Relaxed structures: F-43m BeS(110) on Fm-3m KBr(100)

4 cells of BeS(110) on 3 of KBr(100), with [1-10] along [001]; the film is strained by +0.9% and −4.9% in the plane and +0.5% along its normal. The learned potential PET-MAD placed the film on the substrate, for up to three pairs of terminations. DFT then relaxed up to 6 Å on each side of the interface, with the rest of the substrate held and the rest of the film rigid, and the same atoms of each slab alone.

The interface (44 Be, 18 Br, 18 K and 44 S atoms), relaxed in r2SCAN+rVV10:
124
Lattice="4.6282 4.6282 0 -9.2563 4.6282 0 0 0 50.4" pbc="T T F"
K -2.313 2.314 6.833
Br -4.628 4.626 6.816
Br 0 4.626 6.816
K -6.941 6.942 6.833
K -2.313 6.942 6.833
Br -4.628 9.254 6.816
Br -2.319 2.313 10.097
Br 2.309 2.313 10.097
K -9.245 4.636 10.087
K -4.617 4.636 10.087
K 0.012 4.636 10.087
Br -2.319 6.941 10.097
Br 0 0 13.367
K -2.314 2.314 13.367
K 2.314 2.314 13.367
Br -4.628 4.628 13.367
Br 0 4.628 13.367
K -2.314 6.942 13.367
K 0 0 16.64
Br -2.314 2.314 16.64
Br 2.314 2.314 16.64
K -4.628 4.628 16.64
K 0 4.628 16.64
Br -2.314 6.942 16.64
K -6.884 6.924 19.827
Br -0.01 0.051 19.894
K -2.291 2.324 19.905
Br -4.557 4.595 19.945
K -2.303 6.968 19.869
Br 0.032 4.63 20.027
Br -6.865 6.947 22.924
Br -2.249 6.952 22.997
K -9.141 4.593 23.183
K 0.077 4.626 23.378
K -4.578 4.651 23.361
Br -2.142 2.226 24.094
S 1.01 1.394 26.179
S -4.817 2.612 26.189
Be -2.793 2.89 26.229
S 3.335 3.717 26.179
S -2.51 4.914 26.187
Be -0.673 5.401 26.704
Be -6.387 6.487 26.67
Be -4.072 8.8 26.725
S -1.874 1.975 27.915
Be 0.162 2.219 27.922
Be 2.51 4.567 27.922
Be -3.279 5.675 27.95
Be -5.575 3.381 27.952
S 0.458 4.272 27.971
S -5.323 5.425 28.019
S -2.997 7.726 28.038
S 1.02 1.394 29.699
S -4.745 2.538 29.709
Be -2.694 2.798 29.681
S 3.336 3.71 29.699
S -2.435 4.848 29.708
Be -0.388 5.119 29.723
Be -6.187 6.289 29.735
Be -3.87 8.6 29.74
S -1.857 1.96 31.434
Be 0.189 2.227 31.434
Be -5.596 3.383 31.434
S 0.457 4.274 31.434
Be 2.503 4.541 31.434
S -5.328 5.431 31.434
Be -3.282 5.698 31.434
S -3.014 7.745 31.434
S 1.036 1.382 33.161
S -4.749 2.539 33.161
Be -2.703 2.805 33.161
S 3.35 3.696 33.161
S -2.435 4.853 33.161
Be -0.389 5.119 33.161
Be -6.175 6.276 33.161
Be -3.861 8.59 33.161
S -1.857 1.96 34.889
Be 0.189 2.227 34.889
Be -5.596 3.383 34.889
S 0.457 4.274 34.889
Be 2.503 4.541 34.889
S -5.328 5.431 34.889
Be -3.282 5.698 34.889
S -3.014 7.745 34.889
S 1.036 1.382 36.617
S -4.749 2.539 36.617
Be -2.703 2.805 36.617
S 3.35 3.696 36.617
S -2.435 4.853 36.617
Be -0.389 5.119 36.617
Be -6.175 6.276 36.617
Be -3.861 8.59 36.617
S -1.857 1.96 38.345
Be 0.189 2.227 38.345
Be -5.596 3.383 38.345
S 0.457 4.274 38.345
Be 2.503 4.541 38.345
S -5.328 5.431 38.345
Be -3.282 5.698 38.345
S -3.014 7.745 38.345
Be -2.705 2.804 40.045
Be -0.391 5.119 40.045
Be -6.176 6.276 40.045
Be -3.862 8.59 40.045
S 1.03 1.385 40.078
S -4.755 2.542 40.078
S 3.344 3.699 40.078
S -2.441 4.856 40.078
S -1.852 1.954 41.775
Be 0.192 2.221 41.842
Be -5.593 3.379 41.842
S 0.462 4.268 41.775
Be 2.506 4.536 41.842
S -5.323 5.425 41.775
Be -3.279 5.693 41.842
S -3.009 7.739 41.775
Be -2.947 3.047 43.093
Be -0.633 5.361 43.093
Be -6.418 6.518 43.093
Be -4.104 8.832 43.093
S 0.983 1.431 43.61
S -4.802 2.588 43.61
S 3.298 3.745 43.61
S -2.488 4.902 43.61

The strained slab of F-43m BeS(110) alone (44 Be and 44 S atoms), relaxed in r2SCAN+rVV10:
88
Lattice="4.6282 4.6282 0 -9.2563 4.6282 0 0 0 30.72" pbc="T T F"
S 0.996 1.429 6.628
S -4.789 2.586 6.628
S 3.31 3.743 6.628
S -2.475 4.9 6.628
Be -2.925 3.035 7.122
Be -0.611 5.35 7.122
Be -6.396 6.506 7.122
Be -4.082 8.82 7.122
Be 0.199 2.225 8.393
Be -5.586 3.382 8.393
Be 2.513 4.539 8.393
Be -3.272 5.696 8.393
S -1.848 1.958 8.467
S 0.466 4.273 8.467
S -5.319 5.429 8.467
S -3.005 7.744 8.467
S 1.036 1.389 10.171
S -4.75 2.546 10.171
Be -2.701 2.811 10.199
S 3.35 3.703 10.171
S -2.436 4.86 10.171
Be -0.387 5.125 10.199
Be -6.172 6.282 10.199
Be -3.858 8.596 10.199
S -1.85 1.961 11.904
Be 0.196 2.228 11.904
Be -5.589 3.384 11.904
S 0.464 4.275 11.904
Be 2.51 4.542 11.904
S -5.321 5.432 11.904
Be -3.275 5.699 11.904
S -3.007 7.746 11.904
S 1.043 1.383 13.632
S -4.742 2.54 13.632
Be -2.696 2.806 13.632
S 3.357 3.697 13.632
S -2.428 4.854 13.632
Be -0.382 5.12 13.632
Be -6.167 6.277 13.632
Be -3.853 8.591 13.632
S -1.85 1.961 15.36
Be 0.196 2.228 15.36
Be -5.589 3.384 15.36
S 0.464 4.275 15.36
Be 2.51 4.542 15.36
S -5.321 5.432 15.36
Be -3.275 5.699 15.36
S -3.007 7.746 15.36
S 1.043 1.383 17.088
S -4.742 2.54 17.088
Be -2.696 2.806 17.088
S 3.357 3.697 17.088
S -2.428 4.854 17.088
Be -0.382 5.12 17.088
Be -6.167 6.277 17.088
Be -3.853 8.591 17.088
S -1.85 1.961 18.815
Be 0.196 2.228 18.816
Be -5.589 3.384 18.816
S 0.464 4.275 18.815
Be 2.51 4.542 18.816
S -5.321 5.432 18.815
Be -3.275 5.699 18.816
S -3.007 7.746 18.815
S 1.037 1.386 20.548
S -4.748 2.543 20.548
Be -2.698 2.805 20.516
S 3.351 3.7 20.548
S -2.434 4.857 20.548
Be -0.383 5.12 20.516
Be -6.169 6.277 20.516
Be -3.855 8.591 20.516
S -1.845 1.955 22.245
S 0.469 4.269 22.245
S -5.316 5.426 22.245
S -3.002 7.74 22.245
Be 0.199 2.223 22.313
Be -5.586 3.38 22.313
Be 2.513 4.537 22.313
Be -3.272 5.694 22.313
Be -2.939 3.048 23.564
Be -0.625 5.362 23.564
Be -6.41 6.519 23.564
Be -4.096 8.833 23.564
S 0.991 1.432 24.081
S -4.795 2.589 24.081
S 3.305 3.746 24.081
S -2.481 4.903 24.081
